Relaxed structures: Fd-3m Ge(111) on Fm-3m CaF2(111)

1 cell of Ge(111) on 1 of CaF2(111), with [01-1] along [10-1]; the film is strained by −4.1% and −4.1% in the plane and +2.4% along its normal. The learned potential PET-MAD placed the film on the substrate, for up to three pairs of terminations. DFT then relaxed up to 6 Å on each side of the interface, with the rest of the substrate held and the rest of the film rigid, and the same atoms of each slab alone.

The interface (Ca6F12Ge14H), relaxed in r2SCAN+rVV10:
33
Lattice="3.8374 0 0 -1.9187 3.3233 0 0 0 56" pbc="T T F"
F 0.004 0.002 6.878
Ca 1.921 1.106 7.687
F 0.004 2.216 8.477
F 1.919 1.107 10.02
Ca -0.004 2.215 10.804
F 1.919 3.322 11.592
F 0 2.216 13.163
Ca 0 0 13.947
F 1.919 1.108 14.73
F 0 0 16.297
Ca 1.919 1.108 17.08
F 0 2.216 17.863
F 1.92 1.106 19.429
Ca 0.002 2.214 20.212
F -1.916 3.321 20.998
F 0.004 2.212 22.542
Ca -1.914 3.32 23.331
F 1.923 1.104 24.105
Ge 0.002 2.202 26.577
Ge -1.901 3.301 27.46
Ge 1.896 3.322 29.907
Ge 1.9 1.104 30.798
Ge 1.912 1.096 33.242
Ge -0.007 2.204 34.138
Ge -0.007 2.204 36.587
Ge 1.912 3.311 37.483
Ge 1.912 3.311 39.932
Ge 1.912 1.096 40.828
Ge 1.917 1.104 43.271
Ge -0.002 2.212 44.168
Ge -0.001 2.216 46.604
Ge 3.836 0.001 47.464
H 0 0.004 49.003

The strained slab of Fd-3m Ge(111) alone (Ge14H), relaxed in r2SCAN+rVV10:
15
Lattice="3.8374 0 0 -1.9187 3.3233 0 0 0 35.84" pbc="T T F"
Ge -0.007 2.194 6.755
Ge 1.925 3.295 7.653
Ge 1.897 3.314 10.11
Ge 1.899 1.097 11
Ge 1.909 1.094 13.445
Ge -0.01 2.202 14.342
Ge -0.01 2.202 16.79
Ge 1.909 3.31 17.686
Ge 1.909 3.31 20.135
Ge 1.909 1.094 21.031
Ge 1.914 1.103 23.474
Ge -0.005 2.211 24.372
Ge -0.004 2.215 26.808
Ge 3.833 0 27.668
H 3.834 0.003 29.206
